Relaxed structures: Cs3RhF6

In Cs3RhF6, a fraction x of the Cs atoms was replaced by Rb. Every composition used one cell of 10 atoms with 3 of these sites, and the atoms and the lattice relaxed.

Cs3RhF6 (R-3), relaxed in LDA:
{"group": "R-3", "cell": {"a": 6.667, "c": 15.162}, "sites": [["Cs", "3a", 0, 0, 0], ["Cs", "6c", 0, 0, 0.2555], ["F", "18f", 0.0648, 0.4667, 0.2403], ["Rh", "3b", 0, 0, 0.5]]}

Cs2RbRhF6 (R-3), relaxed in LDA:
{"group": "R-3", "cell": {"a": 6.366, "c": 15.505}, "sites": [["Cs", "6c", 0, 0, 0.2503], ["F", "18f", 0.0442, 0.5072, 0.2394], ["Rb", "3a", 0, 0, 0], ["Rh", "3b", 0, 0, 0.5]]}

CsRb2RhF6 (R-3), relaxed in LDA:
{"group": "R-3", "cell": {"a": 6.618, "c": 14.593}, "sites": [["Cs", "3a", 0, 0, 0], ["F", "18f", 0.0289, 0.2568, 0.5766], ["Rb", "6c", 0, 0, 0.2647], ["Rh", "3b", 0, 0, 0.5]]}

CsRb2RhF6 (R-3), relaxed in r2SCAN:
{"group": "R-3", "cell": {"a": 6.792, "c": 15.146}, "sites": [["Cs", "3a", 0, 0, 0], ["F", "18f", 0.029, 0.2532, 0.5755], ["Rb", "6c", 0, 0, 0.2652], ["Rh", "3b", 0, 0, 0.5]]}

Rb3RhF6 (R-3), relaxed in LDA:
{"group": "R-3", "cell": {"a": 6.425, "c": 14.448}, "sites": [["F", "18f", 0.0578, 0.2749, 0.5769], ["Rb", "3a", 0, 0, 0], ["Rb", "6c", 0, 0, 0.2585], ["Rh", "3b", 0, 0, 0.5]]}

Rb3RhF6 (R-3), relaxed in r2SCAN:
{"group": "R-3", "cell": {"a": 6.576, "c": 15.009}, "sites": [["F", "18f", 0.0602, 0.4556, 0.2424], ["Rb", "3a", 0, 0, 0], ["Rb", "6c", 0, 0, 0.2582], ["Rh", "3b", 0, 0, 0.5]]}
